Relaxed structures: Fm-3m Pt(111) on P63/mmc Pm(0001)

7 cells of Pt(111) on 4 of Pm(0001), with [3-1-2] along [11-20]; the film is strained by −0.6% and −0.6% in the plane and +1.0% along its normal. The learned potential PET-MAD placed the film on the substrate, for up to three pairs of terminations. DFT then relaxed up to 6 Å on each side of the interface, with the rest of the substrate held and the rest of the film rigid, and the same atoms of each slab alone.

The interface (Pm16Pt42), relaxed in r2SCAN+rVV10:
58
Lattice="7.321 0 0 -3.6605 6.3401 0 0 0 35.84" pbc="T T F"
Pm 0.015 2.107 6.534
Pm 3.676 2.107 6.534
Pm -1.815 5.277 6.534
Pm 1.845 5.277 6.534
Pm -1.811 3.161 9.392
Pm 1.849 3.161 9.392
Pm -3.641 6.331 9.392
Pm 0.019 6.331 9.392
Pm 3.773 2.118 12.306
Pm 1.909 5.265 12.295
Pm 0.11 2.079 12.363
Pm -1.732 5.296 12.362
Pm 5.195 0.845 15.457
Pm -0.253 3.999 15.464
Pm 3.401 4.038 15.456
Pm 1.557 0.852 15.58
Pt -0.792 2.187 17.636
Pt 3.867 2.198 17.623
Pt 1.548 3.512 17.64
Pt -2.104 4.493 17.631
Pt 0.192 5.852 17.626
Pt 2.9 5.856 17.613
Pt 1.544 0.844 18.232
Pt 4.66 0.236 20.137
Pt 5.182 2.95 20.058
Pt 0.467 3.867 20.136
Pt 3.079 4.759 20.124
Pt -0.109 1.132 20.251
Pt 2.594 2.107 20.261
Pt -1.587 5.616 20.26
Pt 3.078 0.528 22.509
Pt 5.664 1.441 22.471
Pt 0.981 2.347 22.506
Pt 3.613 3.268 22.474
Pt -1.103 4.13 22.477
Pt 1.503 5.058 22.475
Pt -3.212 5.961 22.504
Pt 1.493 0.832 24.758
Pt 4.108 1.738 24.758
Pt -0.599 2.643 24.758
Pt 2.016 3.549 24.758
Pt 4.631 4.455 24.758
Pt -0.076 5.361 24.758
Pt 2.539 6.266 24.758
Pt 4.632 0.227 27.028
Pt -0.075 1.133 27.028
Pt 2.54 2.039 27.028
Pt 5.155 2.944 27.028
Pt 0.448 3.85 27.028
Pt 3.063 4.756 27.028
Pt -1.643 5.662 27.028
Pt 3.06 0.529 29.337
Pt 5.674 1.435 29.337
Pt 0.968 2.34 29.337
Pt 3.583 3.246 29.337
Pt -1.124 4.152 29.337
Pt 1.491 5.058 29.337
Pt -3.215 5.963 29.337

The strained slab of Fm-3m Pt(111) alone (Pt42), relaxed in r2SCAN+rVV10:
42
Lattice="7.321 0 0 -3.6605 6.3401 0 0 0 25.6" pbc="T T F"
Pt 1.471 0.555 7.087
Pt 4.086 1.461 7.087
Pt -0.62 2.367 7.087
Pt 1.994 3.272 7.087
Pt 4.609 4.178 7.087
Pt -0.097 5.084 7.087
Pt 2.517 5.989 7.087
Pt -0.095 0.855 9.396
Pt 2.519 1.76 9.396
Pt 5.134 2.666 9.396
Pt 0.428 3.572 9.396
Pt 3.042 4.477 9.396
Pt -1.664 5.383 9.396
Pt 0.951 6.289 9.396
Pt 3.043 0.251 11.666
Pt 5.658 1.157 11.666
Pt 0.952 2.063 11.666
Pt 3.566 2.969 11.666
Pt -1.14 3.874 11.666
Pt 1.474 4.78 11.666
Pt -3.232 5.686 11.666
Pt 1.478 0.554 13.934
Pt 4.093 1.46 13.934
Pt -0.614 2.366 13.934
Pt 2.001 3.271 13.934
Pt 4.616 4.177 13.934
Pt -0.091 5.083 13.934
Pt 2.524 5.989 13.934
Pt -0.09 0.855 16.204
Pt 2.525 1.761 16.204
Pt 5.14 2.667 16.204
Pt 0.433 3.572 16.204
Pt 3.048 4.478 16.204
Pt -1.659 5.384 16.204
Pt 0.956 6.29 16.204
Pt 3.045 0.251 18.513
Pt 5.659 1.157 18.513
Pt 0.953 2.063 18.513
Pt 3.568 2.968 18.513
Pt -1.139 3.874 18.513
Pt 1.476 4.78 18.513
Pt -3.231 5.686 18.513
